Relaxed structures: P-62m CaP(10-10) on R-3m Ca2AsI(0001)

3 cells of CaP(10-10) on 8 of Ca2AsI(0001), with [1-210] along [1-100]; the film is strained by +2.2% and −0.7% in the plane and −0.2% along its normal. The learned potential PET-MAD placed the film on the substrate, for up to three pairs of terminations. DFT then relaxed up to 6 Å on each side of the interface, with the rest of the substrate held and the rest of the film rigid, and the same atoms of each slab alone.

The interface (24 As, 120 Ca, 24 I and 72 P atoms), relaxed in r2SCAN+rVV10:
240
Lattice="-6.5579 -3.7862 0 8.7439 -15.1449 0 0 0 60.48" pbc="T T F"
I 6.429 -13.96 6.555
I 4.244 -10.173 6.555
I 2.057 -6.387 6.555
I -0.129 -2.601 6.555
Ca 6.407 -11.448 8.569
Ca 4.221 -7.662 8.569
Ca 2.035 -3.876 8.569
Ca -0.151 -0.09 8.569
Ca 4.487 -15.084 8.761
Ca 2.301 -11.298 8.761
Ca 0.115 -7.511 8.761
Ca -2.071 -3.725 8.761
As 2.184 -16.41 9.989
As -0.002 -12.624 9.989
As -2.188 -8.838 9.989
As -4.374 -5.052 9.989
As 4.368 -12.628 10.248
As 2.182 -8.841 10.248
As -0.004 -5.055 10.248
As -2.19 -1.269 10.248
Ca 2.128 -13.918 11.514
Ca -0.058 -10.132 11.514
Ca -2.244 -6.346 11.514
Ca -4.43 -2.56 11.514
Ca 6.609 -13.857 11.596
Ca 4.423 -10.07 11.596
Ca 2.237 -6.284 11.596
Ca 0.051 -2.498 11.596
I 4.372 -15.145 13.805
I 2.186 -11.359 13.805
I 6.558 -11.359 13.805
I 0 -7.573 13.805
I 4.372 -7.572 13.805
I -2.186 -3.786 13.805
I 2.186 -3.786 13.805
I 0 0 13.805
Ca 2.186 -16.407 16.064
Ca 0 -12.621 16.064
Ca 4.372 -12.621 16.064
Ca -2.186 -8.835 16.064
Ca 2.186 -8.835 16.064
Ca -4.372 -5.048 16.064
Ca 0 -5.048 16.064
Ca -2.186 -1.262 16.064
As 2.186 -13.883 17.507
As 6.558 -13.883 17.507
As 0 -10.097 17.507
As 4.372 -10.097 17.507
As -2.186 -6.31 17.507
As 2.186 -6.31 17.507
As -4.372 -2.524 17.507
As 0 -2.524 17.507
Ca 4.372 -15.145 18.95
Ca 2.186 -11.359 18.95
Ca 6.558 -11.359 18.95
Ca 0 -7.573 18.95
Ca 4.372 -7.572 18.95
Ca -2.186 -3.786 18.95
Ca 2.186 -3.786 18.95
Ca 0 0 18.95
I 2.186 -16.407 21.209
I 0 -12.621 21.209
I 4.372 -12.621 21.209
I -2.186 -8.835 21.209
I 2.186 -8.835 21.209
I -4.372 -5.048 21.209
I 0 -5.048 21.209
I -2.186 -1.262 21.209
Ca 2.125 -13.918 23.403
Ca -0.054 -10.1 23.421
Ca -2.209 -6.324 23.449
Ca -4.402 -2.568 23.42
Ca 6.643 -13.848 23.477
Ca 4.444 -10.04 23.478
Ca 2.264 -6.248 23.512
Ca 0.093 -2.488 23.511
As 4.322 -15.197 24.76
As 2.115 -11.375 24.761
As -0.016 -7.555 24.839
As -2.179 -3.808 24.838
As 0.064 -15.107 24.975
As -2.127 -11.326 24.969
As -4.294 -7.528 25.01
As -6.5 -3.751 24.969
Ca 4.331 -12.644 25.99
Ca 6.521 -16.422 26.127
Ca 2.154 -8.858 26.127
Ca 0.002 -5.046 26.247
Ca -2.047 -8.779 26.536
Ca -4.254 -4.956 26.535
Ca 2.251 -16.392 26.61
Ca 0.045 -12.571 26.611
I 6.032 -14.11 28.093
I 3.912 -10.44 28.094
I 2.229 -6.397 28.149
I -0.052 -2.442 28.149
P 3.833 -17.547 29.626
P -0.161 -10.628 29.621
P 2.645 -15.614 29.735
P 0.918 -12.624 29.736
P -2.007 -7.515 29.738
P -3.136 -5.557 29.735
Ca 3.744 -12.985 29.922
Ca 0.694 -8.035 30.054
Ca 1.786 -4.018 30.139
Ca -2.238 -2.957 30.054
Ca 7.766 -14.092 30.43
Ca 4.797 -8.948 30.43
Ca 4.444 -15.919 31.995
Ca 0.86 -14.65 31.985
Ca 1.553 -10.912 31.994
Ca -2.107 -9.563 31.989
Ca -1.387 -5.851 32.04
Ca -4.962 -4.616 31.988
P 5.603 -13.207 32.145
P 4.481 -11.264 32.145
P 2.664 -8.135 32.135
P 1.535 -6.195 32.131
P -0.224 -3.148 32.132
P -1.34 -1.201 32.135
Ca 7.486 -14.195 34.138
Ca 4.567 -9.139 34.138
Ca 1.651 -4.096 34.124
P 3.778 -17.671 34.212
P 2.623 -15.665 34.233
P 0.859 -12.614 34.233
P -0.297 -10.609 34.21
P -2.06 -7.573 34.25
P -3.216 -5.569 34.248
Ca 3.828 -12.936 34.449
Ca 0.907 -7.883 34.452
Ca -2 -2.847 34.452
Ca 0.546 -14.83 36.287
Ca -2.369 -9.782 36.287
Ca -5.283 -4.734 36.287
P 7.032 -15.787 36.452
P 5.891 -13.775 36.457
P 4.117 -10.739 36.452
P 2.976 -8.727 36.457
P 1.202 -5.691 36.452
P 0.062 -3.679 36.457
Ca 4.185 -16.092 36.635
Ca 1.27 -11.043 36.635
Ca -1.645 -5.995 36.635
P 2.267 -15.139 38.651
Ca 7.726 -14.068 38.65
P 1.177 -13.171 38.652
Ca 4.078 -12.797 38.653
P -0.648 -10.091 38.651
Ca 4.812 -9.02 38.65
P -1.737 -8.123 38.652
Ca 1.164 -7.749 38.653
P -3.563 -5.043 38.651
Ca 1.897 -3.972 38.65
P -4.652 -3.074 38.652
Ca -1.751 -2.701 38.653
Ca 4.185 -16.092 40.668
Ca 1.27 -11.043 40.668
Ca -1.645 -5.995 40.668
P 5.891 -13.775 40.85
P 2.976 -8.726 40.85
P 0.061 -3.678 40.85
P 7.032 -15.786 40.851
P 4.117 -10.737 40.851
P 1.203 -5.689 40.851
Ca 0.545 -14.831 41.019
Ca -2.37 -9.782 41.019
Ca -5.284 -4.734 41.019
Ca 3.825 -12.937 42.875
Ca 0.91 -7.889 42.875
Ca -2.004 -2.84 42.875
P 3.753 -17.681 43.039
P 2.612 -15.669 43.044
P 0.838 -12.632 43.039
P -0.303 -10.62 43.044
P -2.077 -7.584 43.039
P -3.217 -5.572 43.044
Ca 7.464 -14.199 43.222
Ca 4.549 -9.15 43.222
Ca 1.634 -4.102 43.222
Ca 4.447 -15.962 45.238
Ca 0.799 -14.691 45.241
P 5.546 -13.246 45.239
P 4.456 -11.278 45.24
Ca 1.533 -10.913 45.238
Ca -2.115 -9.642 45.241
P 2.631 -8.198 45.239
P 1.542 -6.229 45.24
Ca -1.382 -5.865 45.238
Ca -5.03 -4.594 45.241
P -0.284 -3.15 45.239
P -1.373 -1.181 45.24
Ca 7.464 -14.199 47.256
Ca 4.549 -9.15 47.256
Ca 1.634 -4.102 47.256
P 3.753 -17.679 47.439
P 2.612 -15.668 47.437
P 0.838 -12.63 47.439
P -0.303 -10.62 47.437
P -2.076 -7.582 47.439
P -3.217 -5.571 47.437
Ca 3.824 -12.937 47.606
Ca 0.909 -7.889 47.606
Ca -2.005 -2.841 47.606
Ca 0.546 -14.83 49.463
Ca -2.369 -9.782 49.463
Ca -5.283 -4.734 49.463
P 7.032 -15.787 49.627
P 5.891 -13.775 49.632
P 4.117 -10.739 49.627
P 2.976 -8.727 49.632
P 1.202 -5.691 49.627
P 0.062 -3.679 49.632
Ca 4.2 -16.086 49.783
Ca 1.285 -11.038 49.783
Ca -1.629 -5.99 49.783
Ca 7.752 -14.036 51.763
Ca 4.116 -12.769 51.843
Ca 4.837 -8.988 51.763
Ca 1.201 -7.72 51.843
Ca 1.923 -3.94 51.763
Ca -1.713 -2.672 51.843
P 2.319 -15.115 51.878
P 1.185 -13.156 51.878
P -0.596 -10.067 51.878
P -1.73 -8.107 51.878
P -3.51 -5.019 51.878
P -4.644 -3.059 51.878
Ca 4.37 -15.988 53.687
Ca 1.455 -10.94 53.687
Ca -1.46 -5.891 53.687
P 7.073 -15.709 53.969
Ca 0.289 -14.979 53.981
P 5.958 -13.788 53.971
P 4.158 -10.661 53.969
Ca -2.625 -9.93 53.981
P 3.043 -8.739 53.971
P 1.243 -5.612 53.969
Ca -5.54 -4.882 53.981
P 0.128 -3.691 53.971

The strained slab of P-62m CaP(10-10) alone (72 Ca and 72 P atoms), relaxed in r2SCAN+rVV10:
144
Lattice="-6.5579 -3.7862 0 8.7439 -15.1449 0 0 0 38.4" pbc="T T F"
P 3.791 -17.629 7.168
P 2.66 -15.672 7.169
Ca 3.552 -13.097 7.155
P 0.876 -12.581 7.168
P -0.255 -10.623 7.168
Ca 0.637 -8.048 7.155
P -2.039 -7.532 7.168
P -3.17 -5.575 7.169
Ca -2.277 -3 7.155
Ca 7.664 -14.088 7.455
Ca 4.75 -9.04 7.456
Ca 1.835 -3.992 7.455
Ca 0.847 -14.658 9.278
P 5.576 -13.226 9.261
P 4.452 -11.28 9.261
Ca -2.068 -9.61 9.279
P 2.661 -8.177 9.261
P 1.538 -6.232 9.261
Ca -4.982 -4.561 9.279
P -0.253 -3.129 9.261
P -1.377 -1.183 9.261
Ca 4.43 -15.955 9.354
Ca 1.516 -10.907 9.354
Ca -1.399 -5.858 9.354
Ca 7.472 -14.2 11.333
Ca 4.558 -9.152 11.333
Ca 1.643 -4.103 11.333
P 3.756 -17.681 11.547
P 2.599 -15.675 11.546
P 0.841 -12.633 11.547
P -0.315 -10.626 11.546
P -2.074 -7.584 11.547
P -3.23 -5.578 11.546
Ca 3.822 -12.942 11.664
Ca 0.908 -7.893 11.664
Ca -2.007 -2.845 11.664
Ca 0.546 -14.834 13.531
Ca -2.369 -9.786 13.531
Ca -5.284 -4.738 13.531
P 7.031 -15.792 13.696
P 5.89 -13.78 13.701
P 4.116 -10.743 13.696
P 2.976 -8.731 13.701
P 1.202 -5.695 13.696
P 0.061 -3.683 13.701
Ca 4.184 -16.096 13.879
Ca 1.269 -11.048 13.879
Ca -1.645 -5.999 13.879
P 2.266 -15.144 15.895
Ca 7.726 -14.072 15.894
P 1.176 -13.175 15.896
Ca 4.078 -12.802 15.898
P -0.649 -10.095 15.895
Ca 4.811 -9.024 15.894
P -1.738 -8.127 15.896
Ca 1.163 -7.753 15.898
P -3.563 -5.047 15.895
Ca 1.896 -3.976 15.894
P -4.653 -3.078 15.896
Ca -1.752 -2.705 15.898
Ca 4.184 -16.096 17.913
Ca 1.269 -11.048 17.913
Ca -1.645 -5.999 17.913
P 7.031 -15.79 18.096
P 5.89 -13.779 18.094
P 4.117 -10.741 18.096
P 2.975 -8.73 18.094
P 1.202 -5.693 18.096
P 0.061 -3.682 18.094
Ca 0.544 -14.835 18.263
Ca -2.37 -9.786 18.263
Ca -5.285 -4.738 18.263
Ca 3.824 -12.941 20.119
Ca 0.91 -7.893 20.119
Ca -2.005 -2.845 20.119
P 3.752 -17.685 20.284
P 2.611 -15.673 20.288
P 0.837 -12.636 20.284
P -0.303 -10.624 20.288
P -2.077 -7.588 20.284
P -3.218 -5.576 20.288
Ca 7.463 -14.203 20.466
Ca 4.548 -9.154 20.466
Ca 1.634 -4.106 20.466
Ca 4.447 -15.966 22.482
Ca 0.799 -14.695 22.485
P 5.545 -13.25 22.483
P 4.455 -11.282 22.484
Ca 1.532 -10.917 22.482
Ca -2.116 -9.646 22.485
P 2.63 -8.202 22.483
P 1.541 -6.234 22.484
Ca -1.383 -5.869 22.482
Ca -5.031 -4.598 22.485
P -0.284 -3.154 22.483
P -1.374 -1.185 22.484
Ca 7.463 -14.203 24.5
Ca 4.548 -9.154 24.5
Ca 1.634 -4.106 24.5
P 3.752 -17.683 24.683
P 2.611 -15.672 24.682
P 0.838 -12.634 24.683
P -0.304 -10.624 24.682
P -2.077 -7.586 24.683
P -3.218 -5.575 24.682
Ca 3.823 -12.942 24.851
Ca 0.909 -7.893 24.851
Ca -2.006 -2.845 24.851
Ca 0.546 -14.834 26.707
Ca -2.369 -9.786 26.707
Ca -5.284 -4.738 26.707
P 7.031 -15.792 26.871
P 5.89 -13.78 26.876
P 4.116 -10.743 26.871
P 2.976 -8.731 26.876
P 1.202 -5.695 26.871
P 0.061 -3.683 26.876
Ca 4.199 -16.09 27.028
Ca 1.285 -11.042 27.028
Ca -1.63 -5.994 27.028
Ca 7.751 -14.04 29.007
Ca 4.837 -8.992 29.007
Ca 1.922 -3.944 29.007
P 2.318 -15.12 29.122
P 1.184 -13.16 29.122
Ca 4.115 -12.773 29.087
P -0.596 -10.071 29.122
P -1.73 -8.111 29.122
Ca 1.201 -7.725 29.087
P -3.511 -5.023 29.122
P -4.645 -3.063 29.122
Ca -1.714 -2.676 29.087
Ca 4.369 -15.992 30.931
Ca 1.454 -10.944 30.931
Ca -1.46 -5.895 30.931
P 7.072 -15.713 31.213
Ca 0.289 -14.983 31.225
P 5.957 -13.792 31.215
P 4.157 -10.665 31.213
Ca -2.626 -9.934 31.225
P 3.042 -8.743 31.215
P 1.243 -5.617 31.213
Ca -5.541 -4.886 31.225
P 0.128 -3.695 31.215
